Relaxed structures from a DFT study of these cases:
- HfCl4 adsorbed on a full inhibitor layer of 1,3-dimethylimidazol-2-ylidene (bound by IMe → C5H7N2* + ½ H2; 3.4 per nm²) on bare Cu(111)
- HfCl4 adsorbed on a full inhibitor layer of 1,3-dimethylimidazol-2-ylidene (bound by IMe → C5H7N2* + ½ H2; 3.4 per nm²), less one molecule per cell, on bare Cu(111)
- the reaction HfCl4 → HfCl3* + Cl* at a full inhibitor layer of 1,3-dimethylimidazol-2-ylidene (bound by IMe → C5H7N2* + ½ H2; 3.4 per nm²), less one molecule per cell, on bare Cu(111)

They can include metastable forms and reference structures, such as a clean host or a free molecule. Learned potentials proposed many of the starting structures, and made any amorphous part.

A slab (C25Cl4Cu108H35HfN10), relaxed in r2SCAN+rVV10 with the first 54 atoms held:
183
Lattice="13.0813 0 0 -6.5407 11.3288 0 0 0 27.5" pbc="T T F"
Cu 2.907 0 6
Cu 7.267 0 6
Cu 11.628 0 6
Cu 0.727 1.259 6
Cu 5.087 1.259 6
Cu 9.448 1.259 6
Cu -1.454 2.518 6
Cu 2.907 2.518 6
Cu 7.267 2.518 6
Cu 0.727 3.776 6
Cu 5.087 3.776 6
Cu 9.448 3.776 6
Cu -1.454 5.035 6
Cu 2.907 5.035 6
Cu 7.267 5.035 6
Cu -3.634 6.294 6
Cu 0.727 6.294 6
Cu 5.087 6.294 6
Cu -1.454 7.553 6
Cu 2.907 7.553 6
Cu 7.267 7.553 6
Cu -3.634 8.811 6
Cu 0.727 8.811 6
Cu 5.087 8.811 6
Cu -5.814 10.07 6
Cu -1.453 10.07 6
Cu 2.907 10.07 6
Cu 1.454 0 8.055
Cu 5.814 0 8.055
Cu 10.174 0 8.055
Cu -0.727 1.259 8.055
Cu 3.634 1.259 8.055
Cu 7.994 1.259 8.055
Cu 1.454 2.518 8.055
Cu 5.814 2.518 8.055
Cu 10.174 2.518 8.055
Cu -0.727 3.776 8.055
Cu 3.634 3.776 8.055
Cu 7.994 3.776 8.055
Cu -2.907 5.035 8.055
Cu 1.454 5.035 8.055
Cu 5.814 5.035 8.055
Cu -0.727 6.294 8.055
Cu 3.634 6.294 8.055
Cu 7.994 6.294 8.055
Cu -2.907 7.553 8.055
Cu 1.454 7.553 8.055
Cu 5.814 7.553 8.055
Cu -5.087 8.811 8.055
Cu -0.727 8.811 8.055
Cu 3.634 8.811 8.055
Cu -2.907 10.07 8.055
Cu 1.454 10.07 8.055
Cu 5.814 10.07 8.055
Cu 13.07 0.011 10.095
Cu 2.133 1.238 10.095
Cu 6.548 1.241 10.073
Cu 10.884 1.241 10.085
Cu 4.366 2.521 10.114
Cu 8.721 2.483 10.09
Cu 2.153 3.768 10.103
Cu 6.506 3.765 10.123
Cu 10.893 3.756 10.074
Cu 0.003 5.007 10.086
Cu 8.71 5.063 10.128
Cu -2.202 6.275 10.098
Cu 2.177 6.277 10.07
Cu 6.529 6.282 10.085
Cu 4.361 7.51 10.111
Cu 0.007 7.565 10.1
Cu -2.19 8.794 10.084
Cu 6.524 8.794 10.053
Cu -4.365 10.043 10.066
Cu 4.317 10.049 10.093
Cu 0.015 10.054 10.127
Cu -2.183 11.311 10.063
Cu 0.013 2.502 10.159
Cu 4.383 5.014 10.171
Cu -4.335 7.542 10.15
Cu 2.152 8.826 10.199
Cu 2.18 11.317 10.21
Cu 7.239 10.03 12.032
Cu 2.885 0.009 12.053
Cu 5.066 1.198 12.077
Cu 2.855 2.473 12.055
Cu 7.264 2.535 12.073
Cu 11.603 2.521 12.088
Cu 9.431 3.799 12.07
Cu -1.462 5.011 12.074
Cu 2.899 5.015 12.11
Cu 7.247 5.022 12.112
Cu 0.739 6.273 12.064
Cu -1.462 7.504 12.065
Cu 2.913 7.477 12.091
Cu 7.269 7.575 12.068
Cu 5.092 8.781 12.075
Cu -1.485 10.037 12.071
Cu 5.072 11.292 12.068
Cu 7.225 0.035 12.188
Cu 9.488 1.303 12.236
Cu -3.638 8.885 12.21
Cu 0.68 1.171 12.341
Cu 0.71 3.775 12.278
Cu 5.151 6.292 12.286
Cu 2.945 10.001 12.33
Cu 5.02 3.655 12.363
Cu -3.622 6.307 12.356
Cu 0.662 8.768 12.353
C 6.663 0.283 14.082
C 6.026 5.961 14.132
C 9.886 1.414 14.188
H 3.198 1.672 14.222
H 7.044 5.537 14.155
C 0.148 9.107 14.231
C -3.348 9.199 14.161
H 6.957 9.95 14.208
H 5.741 0.838 14.288
C 0.373 1.287 14.275
C 0.576 3.787 14.266
C 4.749 3.851 14.292
C -3.526 6.705 14.274
C 3.178 10.246 14.256
H 0.609 6.489 14.409
H 2.461 7.628 14.352
H -2.355 9.583 14.413
H 10.833 1.882 14.477
H 7.457 0.862 14.555
H 9.09 2.028 14.615
H 10.475 4.128 14.573
H -0.238 4.436 14.595
H -4.06 9.91 14.582
H 8.715 4.023 14.707
H 1.506 4.196 14.681
H 6.091 6.891 14.704
N 0.016 10.341 14.795
N 9.824 0.125 14.869
N 0.34 2.494 14.902
N 5.185 5.035 14.866
H 4.129 7.562 14.909
N -3.501 7.931 14.87
H -1.065 6.445 14.974
C 3.491 1.915 15.249
C 9.617 4.4 15.195
C -0.064 6.813 15.207
C 3.132 7.923 15.163
H 5.531 9.984 15.249
C 6.577 10.279 15.179
N 0.165 0.388 15.292
N 4.05 3.249 15.287
N 9.549 5.834 15.328
N -0.052 8.254 15.282
N 3.134 9.359 15.296
H 4.227 1.183 15.591
H 2.623 1.871 15.903
H 7.149 9.796 15.974
C 4.729 5.175 16.127
H 2.794 7.479 16.1
C -0.246 10.256 16.144
H 9.71 3.952 16.183
H 0.272 6.4 16.159
C -3.519 7.821 16.242
C 3.286 11.327 16.241
C 0.114 2.355 16.254
C 4.017 4.027 16.45
C 0.003 1.028 16.501
C -3.541 6.497 16.535
C -0.293 8.939 16.454
C 3.2 10.003 16.513
Cl 7.027 2.778 16.663
H 4.941 6.046 16.721
H -0.352 11.134 16.758
H 9.87 0.855 16.89
H 0.059 3.205 16.913
H -3.484 8.687 16.88
H 3.181 3.936 17.135
H -0.181 0.485 17.413
H -0.474 8.431 17.386
H 3.16 9.468 17.447
H 9.52 5.975 17.477
Hf 5.532 3.193 18.42
Cl 3.952 1.499 18.665
Cl 4.857 5.239 19.367
Cl 7.032 2.587 20.11

A slab (C25Cl4Cu108H35HfN10), relaxed in r2SCAN+rVV10 with the first 54 atoms held:
183
Lattice="13.0813 0 0 -6.5407 11.3288 0 0 0 27.5" pbc="T T F"
Cu 2.907 0 6
Cu 7.267 0 6
Cu 11.628 0 6
Cu 0.727 1.259 6
Cu 5.087 1.259 6
Cu 9.448 1.259 6
Cu -1.454 2.518 6
Cu 2.907 2.518 6
Cu 7.267 2.518 6
Cu 0.727 3.776 6
Cu 5.087 3.776 6
Cu 9.448 3.776 6
Cu -1.454 5.035 6
Cu 2.907 5.035 6
Cu 7.267 5.035 6
Cu -3.634 6.294 6
Cu 0.727 6.294 6
Cu 5.087 6.294 6
Cu -1.454 7.553 6
Cu 2.907 7.553 6
Cu 7.267 7.553 6
Cu -3.634 8.811 6
Cu 0.727 8.811 6
Cu 5.087 8.811 6
Cu -5.814 10.07 6
Cu -1.453 10.07 6
Cu 2.907 10.07 6
Cu 1.454 0 8.055
Cu 5.814 0 8.055
Cu 10.174 0 8.055
Cu -0.727 1.259 8.055
Cu 3.634 1.259 8.055
Cu 7.994 1.259 8.055
Cu 1.454 2.518 8.055
Cu 5.814 2.518 8.055
Cu 10.174 2.518 8.055
Cu -0.727 3.776 8.055
Cu 3.634 3.776 8.055
Cu 7.994 3.776 8.055
Cu -2.907 5.035 8.055
Cu 1.454 5.035 8.055
Cu 5.814 5.035 8.055
Cu -0.727 6.294 8.055
Cu 3.634 6.294 8.055
Cu 7.994 6.294 8.055
Cu -2.907 7.553 8.055
Cu 1.454 7.553 8.055
Cu 5.814 7.553 8.055
Cu -5.087 8.811 8.055
Cu -0.727 8.811 8.055
Cu 3.634 8.811 8.055
Cu -2.907 10.07 8.055
Cu 1.454 10.07 8.055
Cu 5.814 10.07 8.055
Cu 13.07 0.011 10.099
Cu 2.131 1.239 10.097
Cu 6.547 1.242 10.072
Cu 10.884 1.24 10.085
Cu 4.365 2.52 10.117
Cu 8.721 2.484 10.09
Cu 2.153 3.767 10.102
Cu 6.505 3.765 10.124
Cu 10.891 3.756 10.074
Cu 0.002 5.006 10.084
Cu 8.708 5.061 10.129
Cu -2.203 6.275 10.098
Cu 2.177 6.277 10.069
Cu 6.528 6.281 10.086
Cu -4.337 7.541 10.148
Cu 4.361 7.51 10.111
Cu 0.006 7.565 10.1
Cu -2.191 8.794 10.084
Cu 6.525 8.794 10.054
Cu -4.366 10.043 10.065
Cu 4.317 10.048 10.093
Cu 0.014 10.054 10.126
Cu -2.183 11.311 10.064
Cu 0.012 2.501 10.157
Cu 4.382 5.014 10.171
Cu 2.151 8.826 10.199
Cu 2.179 11.317 10.207
Cu 7.24 10.029 12.037
Cu 2.883 0.009 12.053
Cu 5.068 1.197 12.082
Cu 2.855 2.472 12.058
Cu 7.263 2.537 12.073
Cu 11.602 2.521 12.086
Cu 9.43 3.8 12.073
Cu -1.462 5.011 12.072
Cu 2.897 5.015 12.108
Cu 7.245 5.021 12.117
Cu 0.738 6.274 12.061
Cu -1.463 7.504 12.067
Cu 2.91 7.478 12.091
Cu 7.268 7.573 12.066
Cu 5.092 8.782 12.076
Cu -1.488 10.035 12.072
Cu 5.07 11.293 12.069
Cu 7.225 0.035 12.182
Cu 9.484 1.303 12.235
Cu -3.639 8.882 12.204
Cu 0.711 3.775 12.271
Cu 5.148 6.295 12.29
Cu 2.945 10.001 12.327
Cu 0.676 1.17 12.353
Cu 5.017 3.657 12.371
Cu -3.624 6.306 12.354
Cu 0.659 8.771 12.352
C 6.633 0.29 14.068
C 6.016 5.97 14.137
C 9.865 1.411 14.191
H 3.19 1.681 14.234
H 7.036 5.554 14.17
C 0.118 9.114 14.225
C -3.398 9.202 14.157
H 6.68 9.981 14.19
H 5.711 0.849 14.269
C 0.346 1.297 14.288
C 0.575 3.796 14.257
C 4.737 3.861 14.3
C -3.538 6.706 14.272
C 3.164 10.243 14.254
H 0.548 6.505 14.381
H 2.426 7.618 14.357
H -2.424 9.62 14.432
H 7.426 0.867 14.544
H 10.816 1.87 14.48
H 9.072 2.028 14.619
H 8.772 4.025 14.635
H 10.534 4.139 14.629
H -0.233 4.456 14.58
H -4.145 9.893 14.551
H 1.508 4.2 14.671
H 6.072 6.904 14.704
N -0.022 10.35 14.782
N 9.792 0.121 14.87
N 0.324 2.511 14.903
N 5.176 5.043 14.872
H 4.105 7.564 14.88
N -3.53 7.933 14.868
H -1.094 6.443 15.035
C 9.634 4.403 15.19
C -0.087 6.823 15.213
C 3.111 7.918 15.155
C 6.521 10.302 15.225
N 0.112 0.412 15.312
C 3.476 1.927 15.262
N 4.039 3.26 15.298
N 9.541 5.836 15.325
N -0.088 8.265 15.278
N 3.105 9.353 15.291
H 5.518 10.005 15.529
H 4.207 1.196 15.613
H 2.603 1.89 15.911
H 7.254 9.817 15.873
C 4.726 5.183 16.137
H 0.304 6.418 16.147
H 2.794 7.469 16.097
C -0.297 10.27 16.129
H 9.659 3.95 16.179
C -3.552 7.822 16.241
C 3.223 11.322 16.241
C 0.083 2.389 16.254
C -0.343 8.954 16.444
C -0.053 1.067 16.513
C 4.014 4.037 16.46
C -3.561 6.497 16.533
C 3.138 9.997 16.51
Cl 7.028 2.805 16.61
H 4.936 6.057 16.729
H -0.411 11.15 16.738
H 9.787 0.85 16.893
H 0.032 3.246 16.903
H -3.535 8.688 16.879
H 3.192 3.935 17.161
H -0.258 0.536 17.427
H -0.532 8.45 17.377
H 3.076 9.463 17.443
H 9.501 5.974 17.474
Hf 5.576 3.208 18.406
Cl 4.033 1.483 18.67
Cl 4.856 5.229 19.379
Cl 7.134 2.649 20.058

A slab (C25Cu108H35N10), relaxed in r2SCAN+rVV10 with the first 54 atoms held:
178
Lattice="13.0813 0 0 -6.5407 11.3288 0 0 0 25" pbc="T T F"
Cu 2.907 0 6
Cu 7.267 0 6
Cu 11.628 0 6
Cu 0.727 1.259 6
Cu 5.087 1.259 6
Cu 9.448 1.259 6
Cu -1.454 2.518 6
Cu 2.907 2.518 6
Cu 7.267 2.518 6
Cu 0.727 3.776 6
Cu 5.087 3.776 6
Cu 9.448 3.776 6
Cu -1.454 5.035 6
Cu 2.907 5.035 6
Cu 7.267 5.035 6
Cu -3.634 6.294 6
Cu 0.727 6.294 6
Cu 5.087 6.294 6
Cu -1.454 7.553 6
Cu 2.907 7.553 6
Cu 7.267 7.553 6
Cu -3.634 8.811 6
Cu 0.727 8.811 6
Cu 5.087 8.811 6
Cu -5.814 10.07 6
Cu -1.453 10.07 6
Cu 2.907 10.07 6
Cu 1.454 0 8.056
Cu 5.814 0 8.056
Cu 10.174 0 8.056
Cu -0.727 1.259 8.056
Cu 3.634 1.259 8.056
Cu 7.994 1.259 8.056
Cu 1.454 2.518 8.056
Cu 5.814 2.518 8.056
Cu 10.174 2.518 8.056
Cu -0.727 3.776 8.056
Cu 3.634 3.776 8.056
Cu 7.994 3.776 8.056
Cu -2.907 5.035 8.056
Cu 1.454 5.035 8.056
Cu 5.814 5.035 8.056
Cu -0.727 6.294 8.056
Cu 3.634 6.294 8.056
Cu 7.994 6.294 8.056
Cu -2.907 7.553 8.056
Cu 1.454 7.553 8.056
Cu 5.814 7.553 8.056
Cu -5.087 8.811 8.056
Cu -0.727 8.811 8.056
Cu 3.634 8.811 8.056
Cu -2.907 10.07 8.056
Cu 1.454 10.07 8.056
Cu 5.814 10.07 8.056
Cu 6.525 8.795 10.049
Cu 13.07 0.011 10.092
Cu 2.135 1.238 10.097
Cu 6.548 1.239 10.076
Cu 10.882 1.241 10.086
Cu 4.362 2.524 10.108
Cu 8.721 2.482 10.094
Cu 2.151 3.765 10.108
Cu 6.507 3.769 10.125
Cu 10.891 3.756 10.073
Cu 0.002 5.005 10.087
Cu 8.705 5.062 10.136
Cu -2.202 6.273 10.099
Cu 2.176 6.276 10.069
Cu 6.534 6.282 10.076
Cu 4.362 7.511 10.107
Cu 0.009 7.567 10.1
Cu -2.188 8.795 10.083
Cu -4.36 10.04 10.073
Cu 0.018 10.057 10.134
Cu 4.316 10.05 10.091
Cu -2.183 11.311 10.061
Cu 0.011 2.5 10.159
Cu 4.377 5.015 10.158
Cu -4.328 7.539 10.153
Cu 2.153 8.827 10.195
Cu 2.178 11.317 10.22
Cu 7.244 10.029 12.031
Cu 2.89 0.005 12.06
Cu 5.058 1.207 12.068
Cu 2.854 2.471 12.066
Cu 7.26 2.537 12.072
Cu 11.601 2.522 12.088
Cu 9.428 3.794 12.071
Cu -1.464 5.009 12.077
Cu 2.895 5.018 12.108
Cu 7.236 5.032 12.13
Cu 0.737 6.273 12.062
Cu -1.458 7.506 12.059
Cu 2.916 7.475 12.085
Cu 7.277 7.583 12.055
Cu 5.094 8.783 12.069
Cu -1.483 10.044 12.067
Cu 5.075 11.295 12.063
Cu 7.223 0.044 12.212
Cu 9.49 1.296 12.249
Cu -3.626 8.874 12.227
Cu 0.689 1.168 12.329
Cu 5.003 3.663 12.339
Cu 0.708 3.773 12.285
Cu 5.152 6.293 12.256
Cu 2.949 9.993 12.331
Cu -3.614 6.295 12.373
Cu 0.667 8.771 12.353
C 6.71 0.267 14.127
H 7.199 5.64 14.105
C 6.141 5.951 14.054
C 9.919 1.375 14.2
C -3.265 9.141 14.177
C 0.203 9.088 14.246
H 7.181 9.914 14.223
H 5.761 0.782 14.312
C 0.424 1.262 14.265
H 3.396 1.658 14.286
C 0.57 3.765 14.277
C 4.842 3.866 14.281
C -3.541 6.654 14.308
H 2.554 7.58 14.33
C 3.221 10.203 14.256
H 9.916 4.044 14.367
H 0.639 6.454 14.391
H -2.245 9.466 14.398
H 10.859 1.861 14.486
H 7.48 0.868 14.616
H 9.112 1.971 14.635
H -0.268 4.384 14.606
H 6.126 6.908 14.587
H -3.919 9.892 14.627
H 1.489 4.198 14.696
N 5.391 4.979 14.838
N 0.092 10.315 14.829
N 9.889 0.079 14.874
N 0.376 2.46 14.906
H -1.04 6.438 14.944
N -3.471 7.883 14.895
H 4.2 7.484 14.951
H 5.61 9.95 15.023
C 6.655 10.24 15.124
H 8.349 4.02 15.2
C -0.033 6.781 15.19
C 3.202 7.866 15.163
N 0.239 0.346 15.271
C 3.629 1.918 15.324
C 9.387 4.357 15.273
N 0.008 8.221 15.288
N 3.217 9.305 15.293
N 4.322 3.189 15.352
N 9.469 5.795 15.372
H 4.254 1.129 15.751
H 2.702 1.991 15.893
H 7.096 9.749 15.994
H 9.863 3.907 16.145
H 0.29 6.348 16.138
H 2.823 7.428 16.088
C 5.226 5 16.203
C -0.156 10.211 16.178
C 3.406 11.268 16.243
C 0.16 2.301 16.257
C -3.523 7.789 16.267
C 0.072 0.968 16.488
C 4.543 3.874 16.529
C -0.212 8.89 16.471
C 3.33 9.943 16.509
C -3.619 6.471 16.572
H 5.604 5.804 16.811
H -0.246 11.082 16.805
H 10.034 0.792 16.894
H 0.101 3.143 16.925
H -3.458 8.661 16.894
H -0.106 0.41 17.392
H -0.388 8.37 17.398
H 3.327 9.401 17.44
H 4.189 3.506 17.477
H 9.393 5.959 17.517

A slab (C25Cl4Cu108H35HfN10), relaxed in r2SCAN+rVV10 with the first 54 atoms held:
183
Lattice="13.0813 0 0 -6.5407 11.3288 0 0 0 27.5" pbc="T T F"
Cu 2.907 0 6
Cu 7.267 0 6
Cu 11.628 0 6
Cu 0.727 1.259 6
Cu 5.087 1.259 6
Cu 9.448 1.259 6
Cu -1.454 2.518 6
Cu 2.907 2.518 6
Cu 7.267 2.518 6
Cu 0.727 3.776 6
Cu 5.087 3.776 6
Cu 9.448 3.776 6
Cu -1.454 5.035 6
Cu 2.907 5.035 6
Cu 7.267 5.035 6
Cu -3.634 6.294 6
Cu 0.727 6.294 6
Cu 5.087 6.294 6
Cu -1.454 7.553 6
Cu 2.907 7.553 6
Cu 7.267 7.553 6
Cu -3.634 8.811 6
Cu 0.727 8.811 6
Cu 5.087 8.811 6
Cu -5.814 10.07 6
Cu -1.453 10.07 6
Cu 2.907 10.07 6
Cu 1.454 0 8.055
Cu 5.814 0 8.055
Cu 10.174 0 8.055
Cu -0.727 1.259 8.055
Cu 3.634 1.259 8.055
Cu 7.994 1.259 8.055
Cu 1.454 2.518 8.055
Cu 5.814 2.518 8.055
Cu 10.174 2.518 8.055
Cu -0.727 3.776 8.055
Cu 3.634 3.776 8.055
Cu 7.994 3.776 8.055
Cu -2.907 5.035 8.055
Cu 1.454 5.035 8.055
Cu 5.814 5.035 8.055
Cu -0.727 6.294 8.055
Cu 3.634 6.294 8.055
Cu 7.994 6.294 8.055
Cu -2.907 7.553 8.055
Cu 1.454 7.553 8.055
Cu 5.814 7.553 8.055
Cu -5.087 8.811 8.055
Cu -0.727 8.811 8.055
Cu 3.634 8.811 8.055
Cu -2.907 10.07 8.055
Cu 1.454 10.07 8.055
Cu 5.814 10.07 8.055
Cu 13.073 0.009 10.102
Cu 6.552 1.242 10.077
Cu 10.88 1.234 10.086
Cu 2.132 1.251 10.104
Cu 0.009 2.505 10.144
Cu 4.378 2.52 10.115
Cu 8.714 2.48 10.091
Cu 2.158 3.77 10.094
Cu 6.515 3.763 10.119
Cu 10.89 3.751 10.069
Cu 0.004 5.012 10.07
Cu 4.374 4.982 10.144
Cu 8.718 5.058 10.117
Cu -2.203 6.281 10.085
Cu 2.18 6.274 10.072
Cu 6.532 6.278 10.1
Cu 4.349 7.525 10.081
Cu 0 7.563 10.101
Cu -2.193 8.799 10.084
Cu 6.534 8.786 10.074
Cu -4.367 10.049 10.066
Cu 4.321 10.045 10.095
Cu 0.013 10.056 10.128
Cu -2.179 11.321 10.07
Cu -4.35 7.543 10.167
Cu 2.149 8.823 10.199
Cu 2.178 11.312 10.209
Cu 2.88 0.019 12.044
Cu 2.92 2.511 12.049
Cu -1.445 4.999 12.043
Cu 7.24 10.023 12.046
Cu 5.073 1.256 12.087
Cu 11.609 2.508 12.08
Cu 7.246 2.551 12.087
Cu 9.429 3.783 12.059
Cu 2.939 5.003 12.122
Cu 7.244 5.01 12.123
Cu 5.081 6.23 12.145
Cu 0.743 6.277 12.054
Cu -1.471 7.502 12.071
Cu 2.911 7.478 12.095
Cu 7.238 7.51 12.142
Cu 5.084 8.75 12.078
Cu -1.499 10.051 12.075
Cu 5.066 11.277 12.07
Cu 7.213 0.046 12.194
Cu 9.475 1.301 12.24
Cu 0.744 3.79 12.222
Cu -3.651 8.877 12.193
Cu 0.666 1.19 12.338
Cu -3.61 6.277 12.317
Cu 0.646 8.774 12.334
Cu 2.938 10.003 12.323
Cu 5.079 3.724 12.799
C 6.588 0.275 14.076
C -3.428 9.143 14.149
C 9.797 1.41 14.203
H 2.718 2.316 14.18
C 0.739 3.872 14.202
C -3.258 6.643 14.206
H 2.519 7.655 14.241
C 0.14 9.103 14.215
H 6.515 10.136 14.198
C 3.153 10.239 14.248
H 5.613 0.739 14.25
C 0.272 1.419 14.258
H 9.647 3.923 14.342
H 3.42 0.733 14.531
H 10.734 1.893 14.497
H 0.064 4.647 14.545
H 7.345 4.777 14.538
H -4.306 9.651 14.549
H -2.555 9.732 14.451
H 7.306 0.925 14.581
H 8.984 2.008 14.628
H 1.733 4.13 14.594
H -0.825 6.465 14.576
H -1.746 4.255 14.729
H 0.935 6.481 14.677
C 5.171 3.238 14.753
N -3.317 7.856 14.823
N 0.02 10.331 14.789
N 9.763 0.115 14.869
N 0.309 2.644 14.852
Cl 6.556 7.405 14.944
C 3.177 1.711 14.96
H 4.099 7.496 15.031
C 10.311 4.371 15.083
C 3.096 7.905 15.136
N -3.1 5.763 15.236
C 0.022 6.81 15.171
C 6.442 10.46 15.239
N -0.023 0.572 15.289
N -0.006 8.246 15.267
N 3.13 9.341 15.276
N 4.35 2.38 15.448
C 7.234 4.475 15.584
N 6.168 3.487 15.659
H 5.498 10.117 15.654
H 2.477 1.584 15.785
H 7.246 10.021 15.827
H 8.137 3.959 15.899
H 10.199 3.865 16.041
H 2.617 7.475 16.014
C -0.178 10.238 16.148
C 0.058 2.559 16.202
H -0.023 6.388 16.174
C -3.259 7.727 16.187
C 3.227 11.303 16.24
C -0.158 1.25 16.479
C -3.117 6.404 16.458
C -0.194 8.919 16.452
C 3.174 9.973 16.498
C 4.84 2.085 16.694
C 5.992 2.774 16.826
H 0.071 3.427 16.84
H -3.333 8.575 16.843
H -0.269 11.116 16.762
H 9.803 0.825 16.898
Hf 6.66 6.198 17.031
H -0.387 0.738 17.398
H 4.318 1.431 17.371
H -3.01 5.874 17.389
H -0.321 8.405 17.389
H 3.169 9.424 17.424
Cl 4.412 5.776 17.501
H 6.665 2.881 17.658
Cl 7.139 8.281 18.165
Cl 7.822 4.958 18.738

A slab (C20Cl4Cu108H28HfN8), relaxed in r2SCAN+rVV10 with the first 54 atoms held:
169
Lattice="13.0813 0 0 -6.5407 11.3288 0 0 0 25" pbc="T T F"
Cu 2.907 0 6
Cu 7.267 0 6
Cu 11.628 0 6
Cu 0.727 1.259 6
Cu 5.087 1.259 6
Cu 9.448 1.259 6
Cu -1.454 2.518 6
Cu 2.907 2.518 6
Cu 7.267 2.518 6
Cu 0.727 3.776 6
Cu 5.087 3.776 6
Cu 9.448 3.776 6
Cu -1.454 5.035 6
Cu 2.907 5.035 6
Cu 7.267 5.035 6
Cu -3.634 6.294 6
Cu 0.727 6.294 6
Cu 5.087 6.294 6
Cu -1.454 7.553 6
Cu 2.907 7.553 6
Cu 7.267 7.553 6
Cu -3.634 8.811 6
Cu 0.727 8.811 6
Cu 5.087 8.811 6
Cu -5.814 10.07 6
Cu -1.453 10.07 6
Cu 2.907 10.07 6
Cu 1.454 0 8.056
Cu 5.814 0 8.056
Cu 10.174 0 8.056
Cu -0.727 1.259 8.056
Cu 3.634 1.259 8.056
Cu 7.994 1.259 8.056
Cu 1.454 2.518 8.056
Cu 5.814 2.518 8.056
Cu 10.174 2.518 8.056
Cu -0.727 3.776 8.056
Cu 3.634 3.776 8.056
Cu 7.994 3.776 8.056
Cu -2.907 5.035 8.056
Cu 1.454 5.035 8.056
Cu 5.814 5.035 8.056
Cu -0.727 6.294 8.056
Cu 3.634 6.294 8.056
Cu 7.994 6.294 8.056
Cu -2.907 7.553 8.056
Cu 1.454 7.553 8.056
Cu 5.814 7.553 8.056
Cu -5.087 8.811 8.056
Cu -0.727 8.811 8.056
Cu 3.634 8.811 8.056
Cu -2.907 10.07 8.056
Cu 1.454 10.07 8.056
Cu 5.814 10.07 8.056
Cu 0.001 5.037 10.049
Cu 2.145 1.235 10.107
Cu 6.53 1.245 10.071
Cu 10.9 1.224 10.094
Cu 0.019 2.512 10.115
Cu 4.359 2.518 10.097
Cu 8.7 2.497 10.061
Cu -2.177 3.769 10.069
Cu 2.161 3.768 10.102
Cu 6.516 3.779 10.132
Cu 4.378 5.012 10.127
Cu 8.696 5.044 10.131
Cu -2.192 6.267 10.108
Cu 2.197 6.296 10.093
Cu 6.544 6.289 10.067
Cu -4.33 7.52 10.143
Cu 4.354 7.53 10.113
Cu -0.007 7.579 10.1
Cu -2.204 8.803 10.105
Cu 6.526 8.805 10.073
Cu -4.37 10.023 10.11
Cu 4.348 10.071 10.086
Cu -2.189 11.298 10.08
Cu 2.157 11.294 10.106
Cu -0.009 0.023 10.169
Cu 2.136 8.778 10.17
Cu 0.008 10.063 10.162
Cu 9.433 3.707 12.046
Cu 0.745 6.357 12.035
Cu 5.045 1.199 12.062
Cu 9.449 1.245 12.074
Cu 2.86 2.491 12.081
Cu 7.26 2.536 12.08
Cu 11.604 2.484 12.054
Cu -1.411 4.991 12.1
Cu 2.917 5.032 12.087
Cu 5.129 6.3 12.128
Cu -1.44 7.535 12.069
Cu 7.271 7.592 12.053
Cu 5.078 8.823 12.134
Cu -1.49 10.045 12.135
Cu 2.896 10.021 12.148
Cu 7.239 10.064 12.107
Cu -3.656 11.303 12.085
Cu 7.274 0.095 12.193
Cu 0.715 3.867 12.151
Cu 7.236 5.073 12.199
Cu 2.929 7.559 12.249
Cu 5.051 11.299 12.233
Cu 5.009 3.667 12.277
Cu -3.553 6.164 12.275
Cu -3.637 8.765 12.277
Cu 0.708 1.291 12.354
Cu 0.691 8.866 12.466
C 0.098 4.279 14.026
C 6.483 5.745 13.978
C 7.108 0.473 14.142
H 5.744 6.556 14.074
C 0.561 1.831 14.243
H 10.331 3.438 14.216
C 5.176 3.687 14.214
C -3.397 6.105 14.226
H -0.873 4.716 14.29
H -0.493 6.792 14.291
C -3.718 8.586 14.257
C 0.012 9.374 14.263
H 0.855 4.962 14.42
H 8.119 0.573 14.549
H 6.544 1.354 14.456
H 7.346 6.146 14.506
H -4.719 8.901 14.546
H 2.926 2.156 14.634
H -5.951 10.446 14.594
H 4.271 1.013 14.692
Cl 3.091 6.686 14.666
Hf 3.875 9.05 14.652
H -2.999 9.268 14.721
Cl 10.817 0.146 14.763
N 0.222 3.037 14.773
H 8.677 3.352 14.846
N 5.947 4.652 14.765
N -0.039 10.639 14.775
N -3.547 7.279 14.886
H -4.298 11.028 14.854
C 9.686 3.72 15.055
C 3.809 1.862 15.202
N 9.682 5.161 15.22
N 0.736 1.042 15.336
N 4.719 2.978 15.283
C -0.374 7.16 15.312
N -0.473 8.597 15.278
C -5.311 11.026 15.26
H 0.609 6.87 15.685
H -1.158 6.751 15.947
Cl 5.821 8.452 15.875
H 10.068 3.253 15.962
C -0.548 10.642 16.05
C 0.171 2.986 16.149
C 5.975 4.563 16.136
H 3.514 1.572 16.21
C -3.675 7.083 16.242
H -5.325 10.575 16.25
C -0.819 9.352 16.369
C 0.495 1.719 16.505
C 5.205 3.494 16.465
C 9.503 5.748 16.456
Cl 2.43 9.374 16.521
H 5.916 0.218 16.626
H -0.077 3.852 16.738
H 6.503 5.28 16.741
H -3.831 7.902 16.923
H -1.187 8.907 17.278
H 4.947 3.074 17.422
H 9.462 5.166 17.361
H 0.561 1.242 17.467
